Relaxed structures from a DFT study of CCHC(C)O adsorbed on Mo(110)

They can include metastable forms and reference structures, such as a clean host or a free molecule. Learned potentials proposed many of the starting structures, and made any amorphous part.

A slab (C4HMo64O), relaxed in rev-vdW-DF2 with the first 32 atoms held:
70
Lattice="10.9074 0 0 -3.6358 10.2836 0 0 0 22.5" pbc="T T F"
Mo 0 0 6
Mo 2.727 0 6
Mo 5.454 0 6
Mo 8.181 0 6
Mo -0.909 2.571 6
Mo 1.818 2.571 6
Mo 4.545 2.571 6
Mo 7.272 2.571 6
Mo -1.818 5.142 6
Mo 0.909 5.142 6
Mo 3.636 5.142 6
Mo 6.363 5.142 6
Mo -2.727 7.713 6
Mo 0 7.713 6
Mo 2.727 7.713 6
Mo 5.454 7.713 6
Mo 0.909 1.285 8.226
Mo 3.636 1.285 8.226
Mo 6.363 1.285 8.226
Mo 9.089 1.285 8.226
Mo 0 3.856 8.226
Mo 2.727 3.856 8.226
Mo 5.454 3.856 8.226
Mo 8.181 3.856 8.226
Mo -0.909 6.427 8.226
Mo 1.818 6.427 8.226
Mo 4.545 6.427 8.226
Mo 7.272 6.427 8.226
Mo -1.818 8.998 8.226
Mo 0.909 8.998 8.226
Mo 3.636 8.998 8.226
Mo 6.363 8.998 8.226
Mo 4.534 2.516 10.439
Mo -1.813 5.188 10.447
Mo 1.803 10.246 10.427
Mo 8.168 0.003 10.482
Mo 10.894 0.009 10.466
Mo 1.809 2.57 10.455
Mo 7.249 2.555 10.451
Mo 9.991 2.577 10.455
Mo 0.907 5.146 10.454
Mo 3.639 5.127 10.471
Mo 6.37 5.137 10.475
Mo -2.714 7.731 10.455
Mo 0.011 7.711 10.469
Mo 2.74 7.706 10.463
Mo 5.474 7.697 10.483
Mo -0.919 10.276 10.468
Mo 0.873 1.309 12.602
Mo 3.659 1.282 12.574
Mo 9.11 1.266 12.649
Mo 0.015 3.85 12.612
Mo 5.378 3.788 12.628
Mo 8.257 3.833 12.588
Mo 2.689 3.865 12.589
Mo -0.856 6.422 12.613
Mo 1.819 6.427 12.609
Mo -1.795 9.028 12.572
Mo 0.952 9.015 12.605
Mo 3.644 9.01 12.611
Mo 6.369 9.023 12.601
Mo 6.384 1.31 12.725
Mo 4.544 6.438 12.694
Mo 7.336 6.526 12.766
C 5.846 5.369 13.908
C 6.991 2.768 14.004
C 7.104 5.159 14.6
C 7.625 3.799 14.775
O 7.842 6.26 14.797
H 8.398 3.621 15.529

A slab (C4HMo64O), relaxed in rev-vdW-DF2 with the first 32 atoms held:
70
Lattice="10.9074 0 0 -3.6358 10.2836 0 0 0 22.5" pbc="T T F"
Mo 0 0 6
Mo 2.727 0 6
Mo 5.454 0 6
Mo 8.181 0 6
Mo -0.909 2.571 6
Mo 1.818 2.571 6
Mo 4.545 2.571 6
Mo 7.272 2.571 6
Mo -1.818 5.142 6
Mo 0.909 5.142 6
Mo 3.636 5.142 6
Mo 6.363 5.142 6
Mo -2.727 7.713 6
Mo 0 7.713 6
Mo 2.727 7.713 6
Mo 5.454 7.713 6
Mo 0.909 1.285 8.226
Mo 3.636 1.285 8.226
Mo 6.363 1.285 8.226
Mo 9.089 1.285 8.226
Mo 0 3.856 8.226
Mo 2.727 3.856 8.226
Mo 5.454 3.856 8.226
Mo 8.181 3.856 8.226
Mo -0.909 6.427 8.226
Mo 1.818 6.427 8.226
Mo 4.545 6.427 8.226
Mo 7.272 6.427 8.226
Mo -1.818 8.998 8.226
Mo 0.909 8.998 8.226
Mo 3.636 8.998 8.226
Mo 6.363 8.998 8.226
Mo -0.908 2.626 10.434
Mo 0.919 5.173 10.436
Mo 2.702 7.691 10.431
Mo 4.522 10.243 10.41
Mo 2.721 0.004 10.462
Mo 10.894 0.006 10.48
Mo 1.821 2.584 10.477
Mo 4.552 2.562 10.459
Mo 7.272 2.58 10.471
Mo 3.64 5.137 10.467
Mo 6.386 5.129 10.461
Mo -1.809 5.159 10.463
Mo 0.001 7.718 10.467
Mo 5.446 7.7 10.48
Mo 8.174 7.719 10.463
Mo 1.823 10.274 10.484
Mo 9.056 1.268 12.517
Mo 3.656 1.285 12.62
Mo 6.288 1.321 12.638
Mo 5.487 3.831 12.597
Mo 0 3.857 12.634
Mo 2.711 3.857 12.586
Mo -0.904 6.419 12.602
Mo 1.807 6.436 12.594
Mo 4.536 6.438 12.585
Mo 7.306 6.386 12.617
Mo -1.863 9.022 12.613
Mo 0.93 8.998 12.608
Mo 0.953 1.254 12.696
Mo 3.643 8.984 12.664
Mo 6.382 8.972 12.702
Mo 8.1 3.931 12.883
C -0.448 2.196 13.915
C 5.019 10.001 13.965
C 8.354 0.951 14.645
C 9.177 2.162 14.576
O 8.522 3.345 14.767
H 7.355 1.115 15.097

A slab (C4HMo64O), relaxed in rev-vdW-DF2 with the first 32 atoms held:
70
Lattice="10.9074 0 0 -3.6358 10.2836 0 0 0 22.5" pbc="T T F"
Mo 0 0 6
Mo 2.727 0 6
Mo 5.454 0 6
Mo 8.181 0 6
Mo -0.909 2.571 6
Mo 1.818 2.571 6
Mo 4.545 2.571 6
Mo 7.272 2.571 6
Mo -1.818 5.142 6
Mo 0.909 5.142 6
Mo 3.636 5.142 6
Mo 6.363 5.142 6
Mo -2.727 7.713 6
Mo 0 7.713 6
Mo 2.727 7.713 6
Mo 5.454 7.713 6
Mo 0.909 1.285 8.226
Mo 3.636 1.285 8.226
Mo 6.363 1.285 8.226
Mo 9.089 1.285 8.226
Mo 0 3.856 8.226
Mo 2.727 3.856 8.226
Mo 5.454 3.856 8.226
Mo 8.181 3.856 8.226
Mo -0.909 6.427 8.226
Mo 1.818 6.427 8.226
Mo 4.545 6.427 8.226
Mo 7.272 6.427 8.226
Mo -1.818 8.998 8.226
Mo 0.909 8.998 8.226
Mo 3.636 8.998 8.226
Mo 6.363 8.998 8.226
Mo 0.007 0.034 10.437
Mo 2.74 0.004 10.436
Mo 3.61 5.12 10.439
Mo -2.718 7.706 10.449
Mo 0.001 7.709 10.446
Mo 2.723 7.674 10.427
Mo 8.198 0.002 10.512
Mo -0.912 2.582 10.462
Mo 1.819 2.577 10.469
Mo 4.55 2.574 10.456
Mo 7.275 2.572 10.48
Mo 0.893 5.135 10.464
Mo 6.35 5.148 10.48
Mo 9.076 5.146 10.47
Mo 5.456 7.704 10.486
Mo 1.83 10.275 10.467
Mo 0.952 1.35 12.555
Mo 3.65 1.28 12.607
Mo -0.02 3.849 12.604
Mo 8.168 3.845 12.609
Mo 2.74 3.886 12.586
Mo 5.456 3.877 12.609
Mo -0.925 6.425 12.604
Mo 1.794 6.427 12.576
Mo -1.773 9.002 12.577
Mo 0.894 8.993 12.587
Mo 6.286 1.329 12.712
Mo 9.042 1.293 12.731
Mo 4.54 6.422 12.657
Mo 3.529 8.968 12.674
Mo 6.604 9.041 12.66
Mo 7.272 6.449 12.754
C 7.44 0.262 14.045
C 5.874 7.452 13.957
O 6.093 10.185 14.322
C 4.812 9.656 14.481
C 4.749 8.164 14.57
H 4.127 7.734 15.365

A slab (C4HMo64O), relaxed in rev-vdW-DF2 with the first 32 atoms held:
70
Lattice="10.9074 0 0 -3.6358 10.2836 0 0 0 22.5" pbc="T T F"
Mo 0 0 6
Mo 2.727 0 6
Mo 5.454 0 6
Mo 8.181 0 6
Mo -0.909 2.571 6
Mo 1.818 2.571 6
Mo 4.545 2.571 6
Mo 7.272 2.571 6
Mo -1.818 5.142 6
Mo 0.909 5.142 6
Mo 3.636 5.142 6
Mo 6.363 5.142 6
Mo -2.727 7.713 6
Mo 0 7.713 6
Mo 2.727 7.713 6
Mo 5.454 7.713 6
Mo 0.909 1.285 8.226
Mo 3.636 1.285 8.226
Mo 6.363 1.285 8.226
Mo 9.089 1.285 8.226
Mo 0 3.856 8.226
Mo 2.727 3.856 8.226
Mo 5.454 3.856 8.226
Mo 8.181 3.856 8.226
Mo -0.909 6.427 8.226
Mo 1.818 6.427 8.226
Mo 4.545 6.427 8.226
Mo 7.272 6.427 8.226
Mo -1.818 8.998 8.226
Mo 0.909 8.998 8.226
Mo 3.636 8.998 8.226
Mo 6.363 8.998 8.226
Mo 4.567 2.612 10.411
Mo 6.387 5.164 10.431
Mo 8.17 7.681 10.436
Mo -0.911 10.229 10.435
Mo 8.173 0.009 10.459
Mo -0.903 2.567 10.462
Mo 1.831 2.565 10.48
Mo 7.266 2.581 10.484
Mo 0.915 5.135 10.463
Mo 9.088 5.137 10.467
Mo 3.643 5.155 10.481
Mo -0.009 7.696 10.464
Mo 2.703 7.726 10.461
Mo 5.449 7.718 10.467
Mo 1.817 10.275 10.472
Mo 7.268 10.271 10.477
Mo 3.667 1.304 12.518
Mo 6.436 1.25 12.638
Mo 9.068 1.286 12.62
Mo 0.043 3.833 12.614
Mo 8.159 3.856 12.608
Mo -0.915 6.436 12.602
Mo 4.552 6.418 12.585
Mo 7.282 6.419 12.594
Mo 1.782 6.469 12.617
Mo -1.819 8.999 12.635
Mo 3.602 9.023 12.597
Mo 6.377 8.999 12.586
Mo 0.863 1.317 12.696
Mo 2.707 3.883 12.702
Mo 5.446 3.871 12.665
Mo 0.987 8.924 12.883
C 2.264 0.376 13.915
C 4.071 2.854 13.965
C 3.547 0.41 14.577
C 4.372 1.62 14.645
O 0.565 9.51 14.767
H 5.37 1.456 15.097

A slab (C4HMo64O), relaxed in rev-vdW-DF2 with the first 32 atoms held:
70
Lattice="10.9074 0 0 -3.6358 10.2836 0 0 0 22.5" pbc="T T F"
Mo 0 0 6
Mo 2.727 0 6
Mo 5.454 0 6
Mo 8.181 0 6
Mo -0.909 2.571 6
Mo 1.818 2.571 6
Mo 4.545 2.571 6
Mo 7.272 2.571 6
Mo -1.818 5.142 6
Mo 0.909 5.142 6
Mo 3.636 5.142 6
Mo 6.363 5.142 6
Mo -2.727 7.713 6
Mo 0 7.713 6
Mo 2.727 7.713 6
Mo 5.454 7.713 6
Mo 0.909 1.285 8.226
Mo 3.636 1.285 8.226
Mo 6.363 1.285 8.226
Mo 9.089 1.285 8.226
Mo 0 3.856 8.226
Mo 2.727 3.856 8.226
Mo 5.454 3.856 8.226
Mo 8.181 3.856 8.226
Mo -0.909 6.427 8.226
Mo 1.818 6.427 8.226
Mo 4.545 6.427 8.226
Mo 7.272 6.427 8.226
Mo -1.818 8.998 8.226
Mo 0.909 8.998 8.226
Mo 3.636 8.998 8.226
Mo 6.363 8.998 8.226
Mo 1.814 2.525 10.448
Mo 6.375 5.197 10.439
Mo 5.47 7.751 10.426
Mo 5.433 0.015 10.482
Mo 8.168 0.006 10.463
Mo 10.897 0.002 10.469
Mo -0.907 2.566 10.454
Mo 4.538 2.576 10.473
Mo 7.268 2.585 10.471
Mo -1.808 5.143 10.455
Mo 0.917 5.135 10.455
Mo 3.659 5.157 10.45
Mo -2.717 7.721 10.468
Mo 0.014 7.703 10.466
Mo 2.74 7.709 10.482
Mo -0.921 10.265 10.455
Mo 0.857 1.29 12.612
Mo 9.09 1.286 12.609
Mo 8.219 3.848 12.589
Mo -0.015 3.863 12.612
Mo 2.652 3.879 12.589
Mo 5.53 3.924 12.626
Mo -0.872 6.403 12.602
Mo 1.799 6.446 12.649
Mo 7.248 6.431 12.574
Mo -1.84 8.969 12.572
Mo 0.903 8.973 12.601
Mo 3.629 8.986 12.611
Mo 6.32 8.98 12.604
Mo 6.365 1.274 12.693
Mo 4.525 6.404 12.724
Mo 3.574 1.185 12.766
C 5.064 2.343 13.907
C 3.924 4.943 14.003
C 3.808 2.554 14.6
O 3.068 1.454 14.798
C 3.291 3.915 14.775
H 2.523 4.096 15.533
